Relaxed surfaces of Ta9W12SnBi (P4/nmm)

Miller indices refer to the conventional cell with roughly a = 4.6 Å, c = 39.2 Å. A slab's termination, or an adsorbate's site, needn't be the most stable one. Unless it was free, the lattice is the bulk crystal's, which may come from another functional.

A (112) slab (8 Bi, 8 Sn, 72 Ta and 96 W atoms), relaxed in r2SCAN with the first 68 atoms held:
184
Lattice="6.4503 0 0 0 39.7914 0 0 0 27.4057" pbc="T T F"
Ta 0 14.729 11.388
Ta 3.225 14.729 11.388
W 0 35.108 11.467
W 3.225 35.108 11.467
Ta 1.613 6.608 11.688
Ta 4.838 6.608 11.688
W 1.613 26.918 11.756
W 4.838 26.92 11.756
Ta 0 38.223 11.979
Ta 3.225 38.223 11.979
W 1.613 9.736 12.202
W 4.838 9.735 12.201
Ta 1.613 30.046 12.27
Ta 4.838 30.046 12.27
W 0 1.547 12.49
W 3.225 1.547 12.49
Ta 0 21.925 12.57
Ta 3.225 21.925 12.57
W 1.613 12.976 12.734
W 4.838 12.965 12.732
Ta 1.613 33.204 12.788
Ta 4.838 33.204 12.788
W 0 4.767 13.019
W 3.225 4.767 13.019
Ta 0 25.016 13.077
Ta 3.225 25.016 13.077
Sn 1.613 16.28 13.277
Bi 4.838 16.574 13.325
W 1.613 36.341 13.304
W 4.838 36.341 13.304
W 0 7.991 13.549
W 3.225 7.991 13.549
W 0 28.141 13.591
W 3.225 28.141 13.591
Bi 1.613 19.558 13.815
W 1.613 39.583 13.836
W 4.838 39.582 13.836
Sn 4.838 19.852 13.863
Ta 0 11.116 14.062
Ta 3.225 11.116 14.062
W 0 31.365 14.12
W 3.225 31.365 14.12
Ta 1.613 2.928 14.351
Ta 4.838 2.928 14.351
W 1.613 23.167 14.408
W 4.838 23.156 14.406
Ta 0 14.206 14.57
Ta 3.225 14.206 14.57
W 0 34.585 14.649
W 3.225 34.585 14.649
Ta 1.613 6.086 14.87
Ta 4.838 6.085 14.87
W 1.613 26.397 14.939
W 4.838 26.396 14.938
Ta 0 37.7 15.161
Ta 3.225 37.7 15.161
W 1.613 9.212 15.384
W 4.838 9.213 15.384
Ta 1.613 29.523 15.452
Ta 4.838 29.524 15.452
W 0 1.024 15.673
W 3.225 1.024 15.673
Ta 0 21.403 15.752
Ta 3.225 21.403 15.752
W 1.613 12.442 15.914
W 4.838 12.453 15.916
Ta 1.613 32.681 15.971
Ta 4.838 32.681 15.971
Bi 1.613 21.946 6.492
Sn 4.838 22.164 6.482
W 1.613 0.936 7.699
W 4.838 0.926 7.69
Ta 3.235 11.912 7.777
Ta 6.44 11.912 7.777
Ta 3.248 14.6 7.878
Ta 6.427 14.6 7.878
W 3.325 32.551 7.907
W 6.351 32.551 7.907
Ta 1.613 3.752 8.081
Ta 4.838 3.809 8.103
W 1.613 24.282 8.095
W 4.838 24.385 8.191
W 0.279 35.623 8.437
W 2.946 35.623 8.437
Ta 1.613 7.13 8.653
Ta 4.838 7.097 8.662
W 1.613 27.567 8.818
W 4.838 27.552 8.846
Ta 3.244 38.748 8.758
Ta 6.432 38.748 8.758
Ta 1.613 30.7 8.936
W 1.613 10.185 9.045
W 4.838 10.183 9.043
Ta 4.838 30.658 9.003
Ta 3.233 22.559 9.066
Ta 6.442 22.559 9.066
W 3.229 2.05 9.395
W 6.446 2.05 9.395
Bi 1.613 16.598 9.435
W 1.613 13.326 9.505
W 4.838 13.31 9.524
Sn 4.838 16.42 9.48
Ta 4.838 33.766 9.635
Ta 1.613 33.711 9.669
W 0.003 5.277 9.76
W 3.222 5.277 9.76
Ta 0.009 25.603 9.911
Ta 3.216 25.603 9.911
W 4.838 36.887 10.063
W 1.613 36.916 10.158
W 0 8.479 10.346
W 3.225 8.479 10.346
Bi 4.838 20.245 10.398
W 0.012 28.736 10.402
W 3.213 28.736 10.402
Sn 1.613 20.608 10.49
W 1.613 0.291 10.686
W 4.838 0.294 10.689
Ta 0.002 11.586 10.915
Ta 3.223 11.586 10.915
W 3.234 31.881 10.905
W 6.441 31.881 10.905
Ta 1.613 3.468 11.196
Ta 4.838 3.473 11.199
W 1.613 23.682 11.183
W 4.838 23.676 11.197
W 0.015 4.235 16.199
W 3.21 4.235 16.199
Ta 3.229 24.525 16.207
Ta 6.447 24.525 16.207
W 1.613 35.838 16.451
W 4.838 35.832 16.457
Sn 4.838 15.485 16.648
W 3.233 7.436 16.707
W 6.442 7.436 16.707
W 3.226 27.662 16.745
W 6.449 27.662 16.745
Bi 1.613 15.833 16.761
W 4.838 39.032 16.985
W 1.613 39.054 17.057
Ta 0.004 10.521 17.207
Ta 3.222 10.521 17.207
W 3.226 30.828 17.397
W 6.449 30.828 17.397
Ta 1.613 2.348 17.475
Ta 4.838 2.431 17.509
W 1.613 22.806 17.634
Bi 4.838 19.583 17.728
Sn 1.613 19.751 17.689
W 4.838 22.786 17.656
W 0.007 34.086 17.793
W 3.218 34.086 17.793
Ta 1.613 5.555 18.022
W 1.613 25.908 18.017
W 4.838 25.908 18.02
Ta 4.838 5.516 18.057
Ta 3.232 13.532 18.065
Ta 6.443 13.532 18.065
Ta 0.014 37.205 18.373
Ta 3.211 37.205 18.373
W 4.838 8.607 18.54
W 1.613 8.579 18.588
W 3.492 0.545 18.72
W 6.183 0.545 18.72
Ta 1.613 28.953 18.667
Ta 4.838 28.96 18.674
W 1.613 11.715 18.928
W 4.838 11.707 18.975
Ta 1.613 32.192 18.986
Ta 4.838 32.238 18.992
W 0.293 3.623 19.283
W 2.932 3.623 19.283
Ta 0.031 21.581 19.315
Ta 3.194 21.581 19.315
W 1.613 35.349 19.431
W 4.838 35.288 19.421
Ta -0.001 24.234 19.521
Ta 3.226 24.234 19.521
W 3.282 6.954 19.678
W 6.394 6.954 19.678
W 0.011 26.958 19.737
W 3.214 26.958 19.737
Sn 1.613 13.982 20.612
Bi 4.838 14.042 20.651

A (113) slab (8 Bi, 8 Sn, 72 Ta and 96 W atoms), relaxed in r2SCAN with the first 68 atoms held:
184
Lattice="6.4503 0 0 3.2251 40.4396 0 0 0 27.5486" pbc="T T F"
Ta 4.838 29.951 11.462
Ta 8.063 29.95 11.462
Ta 3.225 10.938 11.76
Ta 6.45 10.938 11.76
Ta 3.225 38.125 11.816
Ta 6.45 38.125 11.816
Ta 3.225 24.872 11.872
Ta 6.45 24.872 11.872
Ta 1.613 5.859 12.169
Ta 4.838 5.859 12.169
Bi 4.838 19.373 12.177
Sn 1.613 19.662 12.249
Ta 4.838 33.057 12.228
Ta 8.063 33.057 12.228
Ta 3.225 13.979 12.509
Ta 6.45 13.979 12.509
W 3.225 0.751 12.571
W 6.45 0.751 12.571
W 3.225 27.947 12.629
W 6.45 27.947 12.629
W 1.613 8.937 12.927
W 4.838 8.935 12.927
W 8.063 22.913 13.05
W 4.838 36.144 12.988
W 8.063 36.144 12.988
W 4.838 22.924 13.052
W 3.225 3.919 13.352
W 6.45 3.919 13.352
W 3.225 31.119 13.411
W 6.45 31.119 13.411
W 1.613 12.125 13.713
W 4.838 12.114 13.71
W 4.838 26.103 13.836
W 8.063 26.101 13.835
W 4.838 39.334 13.774
W 8.063 39.334 13.774
W 3.225 7.091 14.133
W 6.45 7.091 14.133
W 3.225 34.288 14.192
W 6.45 34.288 14.192
Ta 3.225 21.059 14.254
Ta 6.45 21.059 14.254
Ta 1.613 1.981 14.535
Ta 4.838 1.981 14.535
Sn 1.613 15.376 14.514
Bi 4.838 15.665 14.585
Ta 4.838 29.179 14.594
Ta 8.063 29.179 14.594
Ta 3.225 10.166 14.891
Ta 6.45 10.166 14.891
Ta 3.225 37.353 14.947
Ta 6.45 37.353 14.947
Ta 3.225 24.1 15.003
Ta 6.45 24.1 15.003
Ta 1.613 5.088 15.301
Ta 4.838 5.088 15.301
Bi 1.613 18.601 15.309
Sn 4.838 18.89 15.38
Ta 4.838 32.286 15.359
Ta 8.063 32.286 15.359
Ta 3.225 13.207 15.64
Ta 6.45 13.207 15.64
W 3.225 40.419 15.702
W 6.45 40.419 15.702
W 3.225 27.175 15.761
W 6.45 27.175 15.761
W 1.613 8.164 16.059
W 4.838 8.166 16.059
Sn 1.613 16.045 6.976
W 1.613 13.286 7.447
W 1.613 0.414 7.764
W 4.838 0.405 7.772
Ta 3.254 23.361 7.876
Ta 6.422 23.361 7.876
W 3.179 8.646 8.108
W 6.496 8.646 8.108
Bi 4.838 16.787 8.112
W 3.221 35.835 8.179
W 6.455 35.835 8.179
Ta 4.838 3.443 8.445
Ta 1.613 3.46 8.44
Bi 8.063 20.897 8.521
Ta 4.838 30.599 8.498
Ta 8.063 30.614 8.494
Ta 3.2 11.553 8.639
Ta 6.475 11.553 8.639
Sn 4.838 21.035 8.621
Ta 3.229 38.894 8.636
Ta 6.447 38.894 8.636
Ta 3.242 25.867 8.747
Ta 6.434 25.867 8.747
Ta 1.613 6.649 9.02
Ta 4.838 6.664 9
Ta 3.144 14.5 9.124
Ta 6.532 14.5 9.124
Ta 4.838 33.856 9.091
Ta 8.063 33.853 9.091
W 3.223 1.499 9.496
W 6.452 1.499 9.496
W 3.217 28.702 9.543
W 6.458 28.702 9.543
W 4.838 9.672 9.83
W 1.613 9.659 9.865
W 4.838 23.825 9.913
W 8.063 23.817 9.883
W 4.838 36.91 9.876
W 8.063 36.91 9.876
W 3.227 4.7 10.147
W 6.448 4.7 10.147
W 3.226 31.872 10.207
W 6.45 31.872 10.207
W 4.838 12.849 10.49
W 1.613 12.811 10.552
W 4.838 26.895 10.72
W 8.063 26.89 10.721
W 4.838 40.081 10.671
W 8.063 40.082 10.673
W 3.229 7.831 11.032
W 6.446 7.831 11.032
Ta 3.233 21.823 11.017
Ta 6.442 21.823 11.017
Sn 4.838 16.013 11.108
Bi 1.613 16.289 11.108
W 3.227 35.028 11.088
W 6.449 35.028 11.088
Ta 1.613 2.751 11.433
Ta 4.838 2.75 11.437
W 4.838 35.39 16.096
W 8.063 35.394 16.085
W 4.838 22.114 16.173
W 8.063 22.14 16.169
W 3.239 3.159 16.515
W 6.436 3.159 16.515
W 3.226 30.366 16.558
W 6.449 30.366 16.558
W 1.613 11.299 16.945
W 4.838 11.29 16.905
W 4.838 25.337 16.935
W 8.063 25.345 16.929
W 4.838 38.533 16.859
W 8.063 38.551 16.949
W 3.216 6.241 17.253
W 6.459 6.241 17.253
W 3.222 33.525 17.31
W 6.454 33.525 17.31
Ta 3.214 20.205 17.547
Ta 6.462 20.205 17.547
Ta 1.613 1.248 17.599
Ta 4.838 1.181 17.628
Ta 4.838 28.435 17.721
Ta 8.063 28.431 17.707
Sn 4.838 14.247 17.878
Ta 3.215 9.282 18.042
Ta 6.46 9.282 18.042
Bi 1.613 14.458 18.052
Ta 3.236 23.366 18.118
Ta 6.44 23.366 18.118
Ta 3.211 36.595 18.096
Ta 6.465 36.595 18.096
Ta 4.838 4.239 18.512
Ta 8.063 31.487 18.537
Ta 1.613 4.188 18.568
Ta 4.838 31.486 18.567
W 3.506 39.698 18.686
W 6.169 39.698 18.686
W 4.838 7.321 18.934
Ta 3.296 12.089 18.944
Ta 6.379 12.089 18.944
W 3.232 26.415 18.871
W 6.443 26.415 18.871
W 1.613 7.077 19
W 4.838 34.555 18.996
W 8.063 34.644 18.992
W 8.063 21.483 19.124
W 4.838 21.321 19.166
W 3.344 2.234 19.455
W 6.331 2.234 19.455
Bi 4.838 18.472 19.525
W 3.186 29.593 19.477
W 6.49 29.593 19.477
Sn 1.613 18.733 19.717
W 4.838 10.263 19.848
W 8.063 24.728 19.84
W 4.838 24.73 19.857
